Relaxed structures from a DFT study of interstitial O in amorphous In-Ga-Zn oxide (In:Ga:Zn = 3:1:2)

They can include metastable forms and reference structures, such as a clean host or a free molecule. Learned potentials proposed many of the starting structures, and made any amorphous part.

A periodic cell (Ga12In36O97Zn24), relaxed in r2SCAN:
169
Lattice="13.0138 0 0 0 13.0138 0 0 0 13.0138" pbc="T T T"
O 12.288 2.782 0.041
O 2.137 0.718 0.101
O 3.296 3.139 0.218
In 8.624 4.349 0.295
O 10.824 0.15 0.435
In 5.358 4.202 0.359
O 1.962 8.107 0.482
O 4.734 9.619 0.462
O 4.655 12.877 0.546
O 7.604 12.969 0.481
Zn 10.687 9.26 0.911
In 1.321 10.003 0.887
O 7.022 3.129 1.25
Zn 12.147 11.943 1.226
Ga 9.278 12.623 1.228
In 1.113 6.406 1.273
O 9.551 10.782 1.271
O 12.461 5.105 1.386
Zn 10.82 6.154 1.477
Zn 2.815 12.831 1.645
O 4.533 7.151 1.744
Ga 12.366 3.283 1.814
O 7.345 8.271 1.756
Zn 6.154 12.752 1.864
O 12.41 10.007 1.966
In 2.695 3.156 2.186
O 9.12 5.326 2.151
O 10.413 7.848 2.327
In 5.401 8.972 2.26
Zn 8.152 10.086 2.268
O 2.521 11.049 2.264
O 4.667 4.101 2.42
O 2.394 5.274 2.524
O 6.416 10.951 2.635
O 0.788 2.677 2.715
O 10.842 2.812 2.707
O 12.658 12.856 2.859
O 9.243 0.205 2.985
O 3.124 1.193 2.966
Ga 4.232 5.897 3.038
O 0.419 7.141 3.108
In 8.487 7.308 3.217
In 6.287 3.159 3.311
O 6.16 0.928 3.405
In 12.08 8.593 3.542
In 11.071 0.962 3.682
O 6.057 5.784 3.722
Zn 1.154 1.089 3.862
In 9.71 4.16 3.858
O 8.269 9.339 4.113
O 4.567 9.382 4.096
O 8.03 3.044 4.317
In 2.848 10.683 4.308
Zn 12.861 11.502 4.29
In 1.476 6.027 4.458
O 6.343 7.059 4.481
O 0.7 9.723 4.505
In 8.019 0.868 4.613
O 3.511 6.525 4.646
In 4.369 0.836 4.667
O 8.909 5.975 4.74
In 6.383 10.607 4.746
O 1.577 12.273 4.938
O 11.406 4.8 5.019
O 12.585 1.485 5.138
O 4.936 2.858 5.085
O 11.123 11.738 5.165
O 10.895 8.392 5.252
O 4.588 11.832 5.286
O 1.415 4.221 5.37
In 9.677 10.237 5.416
O 7.991 11.765 5.472
O 9.831 1.535 5.588
O 2.549 1.602 5.593
Zn 3.131 3.474 5.707
In 4.528 8 5.733
Zn 7.274 5.881 5.77
In 12.607 3.399 6.035
In 10.4 6.396 6.13
O 1.019 7.249 6.168
Ga 1.049 9.092 6.194
O 2.876 9.615 6.258
O 6.82 1.041 6.367
Ga 1.672 0.293 6.528
O 6.17 9.348 6.456
In 11.198 0.294 6.657
O 6.62 4.597 6.988
In 5.824 2.686 7.071
Zn 9.6 2.663 7.258
O 8.131 6.902 7.276
O 3.752 4.122 7.418
O 9.864 4.627 7.375
O 9.251 9.568 7.358
In 4.191 11.131 7.396
O 0.087 12.87 7.396
Ga 7.607 8.652 7.462
O 12.869 9.55 7.498
In 7.6 12.457 7.458
O 11.588 2.218 7.709
Ga 0.346 6.54 7.705
O 4.602 7.238 7.663
O 2.957 12.751 7.705
O 0.076 4.682 7.8
O 11.558 6.926 7.811
Zn 5.05 5.442 7.926
O 9.583 12.64 7.881
Zn 11.021 8.846 8.047
O 1.416 2.186 8.44
O 5.904 11.85 8.423
In 2.05 4.217 8.604
In 8.037 5.042 8.592
In 0.233 11.244 8.59
O 8.225 2.825 8.678
O 4.986 1.869 8.781
Zn 3.254 7.735 8.884
Zn 3.049 1.241 9.017
In 11.191 4.916 9.03
O 1.726 6.491 8.969
O 3.769 9.805 8.987
Ga 12.74 1.985 9.21
O 7.154 8.962 9.229
O 6.049 4.917 9.61
Zn 10.056 12.261 9.724
O 11.645 11.218 9.821
Zn 5.442 0.166 9.851
O 1.756 11.457 9.858
O 9.418 5.615 9.998
O 10.606 8.684 9.952
Zn 5.026 3.254 10.165
In 5.416 9.382 10.247
O 10.136 1.095 10.259
Ga 8.525 1.965 10.273
O 12.012 3.376 10.265
O 3.105 3.687 10.273
O 12.175 6.118 10.543
O 0.806 8.924 10.481
In 8.726 9.373 10.475
Ga 2.42 9.859 10.541
O 7.164 0.741 10.636
O 12.943 0.796 10.628
O 3.614 0.538 10.788
Zn 0.887 7.038 10.826
O 3.407 8.236 10.82
O 8.931 11.299 10.964
Zn 5.919 6.051 11.093
In 12.082 9.807 11.241
In 10.381 6.998 11.323
O 5.665 11.227 11.271
In 1.446 12.639 11.527
O 5.929 7.891 11.647
Zn 7.405 12.109 11.684
In 11.317 1.423 11.878
Zn 2.714 4.519 11.904
O 5.418 2.494 11.989
O 8.73 2.701 12
In 12.323 4.594 12.045
O 8.875 8.203 12.163
O 2.716 10.815 12.192
O 1.198 5.636 12.253
O 4.284 5.646 12.254
Ga 3.792 1.447 12.425
O 11.683 8.304 12.606
O 0.08 11.246 12.629
Zn 7.124 1.75 12.724
O 10.396 5.371 12.703
O 7.006 5.533 12.734
Ga 4.462 11.232 12.688
In 3.958 7.703 12.787
Zn 7.325 7.493 12.997

A periodic cell (Ga12In36O97Zn24), relaxed in HSE06:
169
Lattice="13.0138 0 0 0 13.0138 0 0 0 13.0138" pbc="T T T"
O 12.241 2.813 0.027
O 2.153 0.698 0.067
O 3.293 3.125 0.226
In 8.606 4.368 0.3
O 10.834 0.14 0.446
In 5.347 4.194 0.37
O 1.955 8.097 0.501
O 4.706 9.614 0.488
O 4.661 12.862 0.55
O 7.618 12.978 0.488
In 1.335 9.996 0.891
Zn 10.718 9.278 0.955
Zn 12.158 11.935 1.243
Ga 9.284 12.626 1.24
O 7.003 3.138 1.256
In 1.114 6.392 1.278
O 9.554 10.791 1.294
O 12.452 5.117 1.379
Zn 10.807 6.16 1.466
Zn 2.831 12.829 1.628
O 4.538 7.155 1.744
Ga 12.358 3.3 1.8
O 7.349 8.262 1.77
Zn 6.166 12.739 1.866
O 12.432 9.988 1.981
In 2.691 3.158 2.181
O 9.117 5.328 2.153
O 10.423 7.847 2.343
In 5.407 8.963 2.263
Zn 8.152 10.077 2.277
O 2.506 11.051 2.268
O 4.662 4.089 2.433
O 2.401 5.27 2.512
O 6.419 10.939 2.647
O 0.786 2.66 2.66
O 10.848 2.827 2.71
O 12.633 12.853 2.881
O 9.257 0.222 2.991
O 3.112 1.196 2.955
Ga 4.239 5.897 3.03
O 0.422 7.113 3.118
In 8.504 7.317 3.231
In 6.274 3.129 3.306
O 6.159 0.915 3.418
In 12.104 8.571 3.55
In 11.072 0.993 3.682
O 6.043 5.788 3.742
In 9.69 4.158 3.844
Zn 1.14 1.093 3.852
O 8.28 9.33 4.119
O 4.572 9.386 4.091
O 8.025 3.034 4.287
In 2.85 10.673 4.304
Zn 12.851 11.497 4.306
In 1.501 6.025 4.459
O 6.331 7.028 4.485
O 0.698 9.713 4.514
In 4.34 0.822 4.641
In 8.033 0.869 4.613
O 3.51 6.552 4.621
O 8.921 5.985 4.747
In 6.377 10.611 4.749
O 1.585 12.254 4.921
O 11.392 4.756 5.007
O 12.583 1.487 5.132
O 4.93 2.813 5.097
O 10.908 8.362 5.24
O 11.119 11.696 5.202
O 1.403 4.202 5.316
O 4.585 11.839 5.282
In 9.677 10.21 5.418
O 7.983 11.756 5.468
O 9.847 1.526 5.582
O 2.533 1.576 5.585
Zn 3.106 3.439 5.741
In 4.529 8.004 5.723
Zn 7.287 5.885 5.788
In 12.616 3.389 6.028
In 10.457 6.359 6.09
O 1.029 7.247 6.163
Ga 1.059 9.089 6.199
O 2.881 9.622 6.252
O 6.926 1.077 6.398
O 6.157 9.356 6.448
Ga 1.674 0.252 6.51
In 11.198 0.284 6.65
In 5.845 2.671 7.045
O 6.622 4.569 6.988
Zn 9.622 2.672 7.269
O 8.03 6.891 7.327
O 9.24 9.527 7.335
O 3.708 4.16 7.414
O 9.872 4.647 7.368
In 4.204 11.132 7.403
In 7.628 12.451 7.445
O 0.088 12.833 7.366
Ga 7.577 8.651 7.474
O 12.889 9.54 7.513
O 4.576 7.229 7.636
O 11.604 2.2 7.702
Ga 0.361 6.532 7.693
O 2.958 12.736 7.693
O 0.091 4.68 7.777
O 11.572 6.911 7.783
Zn 5.057 5.436 7.908
O 9.6 12.629 7.888
Zn 11.018 8.818 8.032
O 5.912 11.899 8.388
O 1.417 2.196 8.46
In 2.041 4.222 8.623
In 8.034 5.045 8.596
In 0.219 11.239 8.592
O 4.983 1.904 8.749
O 8.275 2.854 8.712
Zn 3.259 7.733 8.885
Zn 3.048 1.233 8.998
In 11.188 4.944 9.02
O 1.715 6.496 8.971
O 3.788 9.813 8.997
Ga 12.742 2.011 9.22
O 7.144 9.029 9.229
O 6.047 4.935 9.607
Zn 10.068 12.279 9.74
Zn 5.469 0.217 9.819
O 10.606 8.706 9.937
O 11.677 11.254 9.867
O 1.74 11.451 9.856
O 9.425 5.635 9.975
Zn 5.013 3.274 10.155
O 12.028 3.419 10.237
O 10.145 1.107 10.309
Ga 8.543 1.989 10.301
O 3.099 3.72 10.28
In 5.414 9.376 10.27
O 12.153 6.138 10.544
O 0.811 8.929 10.505
In 8.734 9.394 10.453
Ga 2.423 9.861 10.539
O 7.174 0.766 10.648
O 12.963 0.826 10.644
O 3.644 0.55 10.764
Zn 0.877 7.034 10.82
O 3.406 8.24 10.821
O 8.928 11.305 10.955
Zn 5.902 6.037 11.117
In 12.089 9.807 11.239
In 10.36 7.015 11.308
O 5.685 11.194 11.297
In 1.439 12.619 11.523
O 5.899 7.886 11.655
Zn 7.407 12.121 11.679
In 11.351 1.39 11.901
Zn 2.704 4.518 11.927
O 5.406 2.506 11.988
O 8.7 2.739 12.014
In 12.291 4.613 12.031
O 8.826 8.185 12.096
O 2.727 10.813 12.181
O 1.173 5.627 12.258
O 4.271 5.644 12.287
Ga 3.792 1.446 12.403
O 11.632 8.337 12.589
O 0.098 11.237 12.648
Zn 7.119 1.763 12.727
O 10.374 5.392 12.695
Ga 4.468 11.221 12.69
O 6.987 5.532 12.753
In 3.948 7.705 12.794
Zn 7.309 7.5 12.996

A periodic cell (Ga12In36O97Zn24, charge -1, net moment 1 μB), relaxed in r2SCAN:
169
Lattice="13.0138 0 0 0 13.0138 0 0 0 13.0138" pbc="T T T"
O 2.101 0.757 0.122
O 12.184 2.851 0.067
O 3.275 3.167 0.258
In 5.333 4.269 0.349
In 8.564 4.46 0.283
O 10.794 0.134 0.429
O 4.578 9.649 0.511
O 7.626 12.982 0.472
O 1.899 8.135 0.606
O 4.607 12.908 0.603
In 1.299 10.037 0.978
Zn 10.71 9.332 1.137
O 7.026 3.21 1.219
In 1.067 6.405 1.327
O 9.505 10.821 1.322
Zn 12.134 11.991 1.289
Ga 9.26 12.662 1.299
O 12.384 5.152 1.408
Zn 10.772 6.219 1.534
O 7.374 8.301 1.647
O 4.619 7.143 1.725
Zn 2.803 12.909 1.68
Ga 12.325 3.334 1.843
Zn 6.158 12.795 1.867
O 12.393 10.028 2.087
In 2.672 3.235 2.225
O 9.124 5.312 2.191
In 5.428 9.008 2.21
O 2.486 11.127 2.289
O 4.658 4.104 2.432
Zn 8.171 10.055 2.37
O 2.415 5.327 2.498
O 10.36 7.865 2.456
O 6.414 10.974 2.594
O 0.753 2.714 2.723
O 10.82 2.871 2.762
O 12.607 12.877 2.918
O 9.222 0.281 3.02
O 3.081 1.271 2.997
Ga 4.591 5.912 3.073
O 0.405 7.128 3.189
In 8.293 7.148 3.185
In 6.375 3.286 3.293
O 6.198 1.008 3.385
O 6.44 5.704 3.559
In 11.042 1.029 3.716
In 12.06 8.559 3.674
Zn 1.144 1.103 3.872
In 9.719 4.205 3.96
O 4.577 9.332 4.065
O 8.131 9.241 4.158
In 2.874 10.737 4.309
Zn 12.82 11.486 4.341
O 8.04 3.066 4.425
In 1.688 6.055 4.395
O 0.708 9.714 4.542
In 4.4 0.923 4.637
In 7.991 0.874 4.707
O 3.761 6.445 4.651
In 6.271 10.682 4.711
O 8.887 6.002 4.84
O 1.545 12.291 4.93
O 12.597 1.51 5.139
O 11.424 4.849 5.079
O 4.518 11.921 5.134
O 5.026 2.892 5.151
O 11.084 11.64 5.231
O 1.501 4.281 5.381
Zn 7.013 5.621 5.423
O 10.859 8.434 5.39
O 7.968 11.755 5.36
In 9.572 10.167 5.508
O 9.858 1.543 5.595
O 2.581 1.617 5.651
Zn 3.2 3.482 5.773
In 4.496 8.053 5.829
O 6.553 7.441 5.933
In 12.658 3.409 5.989
O 1.209 7.243 6.133
In 10.382 6.452 6.225
Ga 1.142 9.092 6.208
O 2.922 9.652 6.256
Ga 1.737 0.255 6.536
O 6.813 0.86 6.491
In 11.207 0.263 6.645
O 5.765 9.813 6.609
O 6.682 4.586 6.995
In 5.949 2.61 7.144
Ga 7.193 8.576 7.23
Zn 9.671 2.623 7.325
O 9.943 4.587 7.429
O 8.56 9.899 7.392
O 0.118 12.854 7.355
O 3.838 4.062 7.497
Ga 0.582 6.282 7.533
O 8.534 7.005 7.489
In 4.214 11.033 7.488
In 7.618 12.077 7.475
O 0.074 9.626 7.553
O 11.611 2.145 7.748
O 4.399 7.189 7.724
O 3.016 12.681 7.713
O 0.17 4.492 7.783
O 11.828 6.796 7.791
O 9.572 12.669 7.826
Zn 5.108 5.469 7.877
O 1.477 2.09 8.524
In 8.078 5.011 8.575
O 8.206 2.812 8.679
In 2.143 4.099 8.686
Zn 12.117 8.469 8.722
In 0.142 11.349 8.68
O 5.91 11.707 8.659
O 5.038 1.835 8.856
In 11.284 4.973 9.044
O 1.738 6.304 8.983
Zn 3.116 1.142 9.054
Zn 3.311 7.599 9.136
O 6.905 8.555 9.069
Ga 12.765 2.003 9.234
O 3.73 9.729 9.223
O 6.082 4.954 9.615
In 8.745 9.292 9.726
Zn 9.96 12.311 9.678
Zn 5.513 0.171 9.95
O 9.464 5.707 9.925
O 10.693 8.717 9.904
O 1.717 11.47 9.892
O 11.582 11.349 9.958
Zn 5.069 3.286 10.184
In 5.609 9.681 10.172
O 10.096 1.1 10.318
Ga 8.508 2.006 10.305
O 12.057 3.429 10.281
O 0.512 8.994 10.312
O 3.141 3.606 10.384
O 8.54 11.208 10.389
Ga 2.281 9.811 10.545
O 12.145 6.231 10.612
O 12.942 0.821 10.668
O 7.183 0.796 10.783
Zn 0.954 7.044 10.84
O 3.62 0.502 10.857
Zn 5.853 6.165 11.044
O 2.799 7.986 10.951
In 10.27 7.114 11.338
In 11.946 9.93 11.382
O 5.68 11.329 11.423
O 5.642 8.029 11.558
O 8.597 8.305 11.621
In 1.456 12.653 11.559
Zn 7.514 12.076 11.706
In 11.318 1.436 11.902
Zn 2.672 4.533 11.945
O 5.403 2.535 12.024
O 8.719 2.818 11.987
In 12.248 4.674 12.08
O 4.243 5.682 12.234
O 2.647 10.78 12.194
O 1.152 5.616 12.322
Ga 3.769 1.5 12.445
Zn 7.13 1.79 12.723
O 10.324 5.506 12.721
O 6.962 5.67 12.696
O 11.467 8.414 12.673
O 0.055 11.272 12.711
Ga 4.381 11.268 12.73
In 3.855 7.729 12.798
Zn 7.247 7.705 12.791

A periodic cell (Ga12In36O97Zn24, charge -1, net moment 1 μB), relaxed in HSE06:
169
Lattice="13.0138 0 0 0 13.0138 0 0 0 13.0138" pbc="T T T"
O 12.123 2.879 0.049
O 2.124 0.73 0.087
O 3.28 3.139 0.268
In 8.554 4.465 0.29
O 10.806 0.117 0.449
In 5.321 4.242 0.366
O 4.563 9.632 0.519
O 7.635 12.99 0.48
O 1.883 8.122 0.607
O 4.617 12.883 0.593
In 1.305 10.025 0.98
Zn 10.711 9.325 1.145
O 7.013 3.219 1.23
In 1.059 6.393 1.329
Zn 12.123 11.952 1.316
Ga 9.263 12.662 1.308
O 12.377 5.16 1.402
O 9.52 10.828 1.367
Zn 10.759 6.218 1.522
O 4.616 7.153 1.744
O 7.368 8.294 1.67
Zn 2.824 12.903 1.665
Ga 12.314 3.345 1.823
Zn 6.168 12.794 1.868
O 12.407 9.997 2.084
In 2.663 3.237 2.222
O 9.114 5.319 2.194
In 5.424 9.011 2.213
O 2.473 11.121 2.288
O 4.652 4.11 2.445
Zn 8.165 10.053 2.383
O 2.396 5.312 2.481
O 10.37 7.86 2.462
O 0.746 2.677 2.647
O 6.413 10.968 2.595
O 10.829 2.891 2.772
O 12.57 12.862 2.944
O 9.235 0.304 3.019
O 3.067 1.276 2.985
Ga 4.617 5.918 3.082
O 0.415 7.119 3.193
In 8.314 7.162 3.196
In 6.374 3.295 3.297
O 6.196 1.023 3.38
O 6.444 5.694 3.581
In 11.043 1.058 3.718
In 12.072 8.543 3.675
Zn 1.123 1.095 3.846
In 9.705 4.215 3.949
O 4.586 9.346 4.063
O 8.149 9.235 4.165
In 2.883 10.746 4.304
O 8.048 3.065 4.401
In 1.709 6.055 4.382
Zn 12.805 11.483 4.374
In 4.389 0.94 4.607
O 3.761 6.472 4.632
O 0.692 9.709 4.554
In 8.002 0.886 4.687
In 6.253 10.711 4.705
O 8.891 6.012 4.844
O 1.547 12.286 4.906
O 12.601 1.527 5.129
O 11.403 4.833 5.077
O 4.515 11.948 5.082
O 5.024 2.886 5.158
O 1.495 4.253 5.29
O 11.076 11.606 5.285
O 7.953 11.764 5.339
Zn 7.019 5.662 5.447
O 10.862 8.414 5.377
In 9.568 10.147 5.51
O 9.872 1.53 5.589
O 2.595 1.599 5.66
Zn 3.179 3.468 5.793
In 4.502 8.064 5.826
In 12.67 3.419 5.959
O 6.54 7.468 5.966
O 1.222 7.23 6.126
In 10.403 6.436 6.208
Ga 1.161 9.079 6.201
O 2.93 9.661 6.242
Ga 1.745 0.229 6.51
O 6.877 0.909 6.482
O 5.749 9.849 6.598
In 11.202 0.255 6.65
O 6.692 4.593 7.013
In 5.964 2.623 7.11
Ga 7.169 8.634 7.23
Zn 9.694 2.622 7.338
O 0.122 12.824 7.317
O 9.947 4.597 7.43
O 8.554 9.922 7.375
In 7.632 12.117 7.436
O 3.785 4.123 7.488
Ga 0.583 6.282 7.524
O 8.547 7.024 7.484
In 4.231 11.028 7.524
O 0.128 9.594 7.579
O 0.192 4.491 7.735
O 4.393 7.208 7.723
O 3.001 12.646 7.706
O 11.62 2.12 7.755
O 11.832 6.789 7.781
O 9.57 12.69 7.846
Zn 5.103 5.479 7.885
O 1.477 2.095 8.547
In 8.086 4.984 8.599
O 5.934 11.778 8.611
O 8.244 2.815 8.707
In 2.124 4.1 8.701
Zn 12.096 8.47 8.715
In 0.174 11.341 8.652
O 5.03 1.878 8.806
Zn 3.114 1.13 9.03
In 11.279 4.989 9.039
O 1.711 6.306 8.988
Zn 3.27 7.592 9.118
O 6.91 8.621 9.07
Ga 12.766 2.016 9.245
O 3.736 9.735 9.238
O 6.081 4.959 9.615
Zn 9.994 12.325 9.687
In 8.73 9.331 9.765
Zn 5.537 0.221 9.897
O 9.469 5.674 9.93
O 10.665 8.722 9.883
O 11.623 11.345 9.928
O 1.708 11.457 9.904
Zn 5.049 3.291 10.174
O 12.102 3.473 10.249
In 5.567 9.594 10.232
Ga 8.527 2.011 10.33
O 0.514 8.985 10.338
O 10.113 1.109 10.369
O 3.133 3.641 10.386
O 8.653 11.207 10.504
O 12.123 6.244 10.612
Ga 2.275 9.801 10.561
O 12.955 0.836 10.688
O 3.662 0.509 10.825
O 7.19 0.801 10.778
Zn 0.945 7.042 10.852
O 2.814 7.986 10.956
Zn 5.846 6.116 11.087
In 10.246 7.111 11.313
In 11.943 9.935 11.36
O 5.699 11.259 11.427
O 5.628 7.985 11.589
O 8.56 8.263 11.596
In 1.441 12.626 11.562
Zn 7.495 12.08 11.698
In 11.351 1.391 11.934
O 5.396 2.536 12.021
O 8.68 2.841 11.997
Zn 2.663 4.519 11.975
In 12.221 4.688 12.063
O 2.655 10.773 12.193
O 1.129 5.604 12.323
O 4.232 5.664 12.282
Ga 3.776 1.487 12.421
O 11.41 8.448 12.636
Zn 7.127 1.795 12.727
O 10.305 5.519 12.717
O 6.949 5.655 12.726
Ga 4.391 11.247 12.723
O 0.059 11.254 12.719
In 3.841 7.71 12.82
Zn 7.245 7.682 12.816

A periodic cell (Ga12In36O97Zn24, charge -1, net moment 1 μB), relaxed in HSE06:
169
Lattice="13.0138 0 0 0 13.0138 0 0 0 13.0138" pbc="T T T"
O 2.141 0.771 0.069
O 12.11 2.871 0.054
O 3.334 3.165 0.294
In 8.572 4.458 0.265
O 10.79 0.1 0.426
In 5.346 4.267 0.358
O 4.558 9.674 0.516
O 7.641 12.968 0.465
O 1.884 8.14 0.606
O 4.624 12.91 0.595
In 1.3 10.039 0.983
Zn 10.711 9.316 1.149
O 7.007 3.191 1.216
In 1.07 6.403 1.321
Zn 12.116 11.958 1.315
Ga 9.263 12.657 1.316
O 12.399 5.153 1.413
O 9.536 10.827 1.427
Zn 10.768 6.2 1.546
O 7.391 8.327 1.626
O 4.61 7.183 1.713
Zn 2.822 12.953 1.659
Ga 12.331 3.338 1.827
Zn 6.175 12.76 1.851
O 12.404 9.999 2.084
In 2.698 3.252 2.244
O 9.101 5.298 2.186
In 5.451 9.025 2.181
O 2.458 11.168 2.275
Zn 8.187 10.031 2.433
O 4.723 4.164 2.487
O 2.41 5.314 2.468
O 10.356 7.853 2.467
O 0.776 2.66 2.629
O 6.435 10.96 2.613
O 10.849 2.909 2.793
O 12.567 12.874 2.939
O 9.234 0.328 3.017
O 3.116 1.295 3.004
Ga 4.617 5.977 3.075
O 0.407 7.125 3.182
In 8.281 7.135 3.152
In 6.345 3.127 3.263
O 6.199 0.951 3.401
O 6.42 6.013 3.643
In 11.047 1.07 3.722
In 12.057 8.54 3.675
Zn 1.137 1.127 3.884
In 9.704 4.226 3.97
O 4.553 9.367 4.009
O 8.07 9.176 4.222
In 2.857 10.763 4.28
O 8.018 3.069 4.383
In 1.669 6.03 4.372
Zn 12.789 11.497 4.365
O 0.68 9.722 4.542
O 3.702 6.501 4.597
In 4.387 0.901 4.664
In 8.027 0.852 4.714
In 6.272 10.674 4.717
O 8.858 6.017 4.834
O 1.538 12.293 4.915
O 12.593 1.544 5.141
O 11.378 4.869 5.105
O 4.52 11.905 5.142
O 5.052 2.828 5.189
O 1.498 4.223 5.27
O 11.066 11.626 5.28
O 7.978 11.729 5.337
Zn 7.024 5.597 5.428
O 10.85 8.447 5.379
In 9.561 10.145 5.532
O 9.865 1.554 5.601
O 2.575 1.587 5.656
In 4.396 8.112 5.734
Zn 3.193 3.442 5.81
In 12.645 3.449 5.964
O 1.217 7.243 6.111
Ga 1.124 9.09 6.191
O 2.905 9.669 6.223
In 10.281 6.51 6.291
O 6.155 7.141 6.419
Ga 1.74 0.22 6.534
O 6.889 0.821 6.494
O 5.771 9.714 6.549
In 11.205 0.274 6.654
O 6.755 4.522 6.985
In 6.09 2.57 7.151
Ga 7.247 8.437 7.282
O 0.119 12.828 7.34
Zn 9.691 2.652 7.361
O 9.969 4.61 7.448
O 8.519 9.901 7.386
O 3.777 4.146 7.48
Ga 0.59 6.3 7.52
O 8.591 7.08 7.528
In 4.257 11.011 7.458
In 7.659 12.032 7.465
O 4.183 7.106 7.611
O 0.113 9.609 7.58
O 0.23 4.505 7.743
O 3.033 12.641 7.691
O 11.625 2.139 7.762
Zn 5.163 5.452 7.794
O 11.844 6.79 7.789
O 9.593 12.646 7.835
O 1.498 2.09 8.549
In 8.135 5.146 8.552
O 5.919 11.72 8.608
O 8.211 2.841 8.684
In 2.138 4.106 8.703
Zn 12.102 8.461 8.719
In 0.145 11.342 8.679
O 5.053 1.879 8.809
Zn 3.137 1.123 9.019
O 1.752 6.357 8.968
In 11.3 4.982 9.051
Zn 3.274 7.648 9.143
O 6.864 8.583 9.092
Ga 12.786 2.015 9.243
O 3.735 9.7 9.205
O 6.08 5.035 9.565
In 8.741 9.259 9.694
Zn 9.97 12.31 9.695
Zn 5.541 0.206 9.899
O 10.691 8.722 9.902
O 1.716 11.481 9.889
O 9.505 5.542 10.031
O 11.609 11.357 9.97
Zn 5.071 3.336 10.139
In 5.593 9.67 10.208
O 10.1 1.109 10.345
Ga 8.523 2.038 10.301
O 12.147 3.474 10.254
O 0.521 9.008 10.336
O 3.149 3.656 10.39
O 8.574 11.167 10.401
O 12.155 6.247 10.617
Ga 2.273 9.829 10.556
O 12.947 0.835 10.687
O 3.672 0.516 10.821
O 7.204 0.799 10.761
Zn 0.953 7.059 10.861
O 2.808 8.011 10.971
Zn 5.855 6.159 11.066
In 10.257 7.083 11.309
In 11.94 9.925 11.375
O 5.686 11.316 11.416
O 5.627 8.032 11.581
O 8.573 8.238 11.554
In 1.441 12.645 11.562
Zn 7.522 12.075 11.672
In 11.328 1.398 11.921
O 5.413 2.565 11.986
O 8.699 2.819 11.997
Zn 2.692 4.535 11.983
In 12.239 4.683 12.07
O 2.653 10.8 12.181
O 1.148 5.606 12.326
O 4.254 5.689 12.27
Ga 3.796 1.518 12.401
O 11.411 8.435 12.647
Zn 7.127 1.783 12.698
O 10.335 5.517 12.742
O 6.965 5.658 12.713
O 0.064 11.263 12.722
Ga 4.382 11.284 12.715
In 3.849 7.742 12.81
Zn 7.254 7.705 12.782
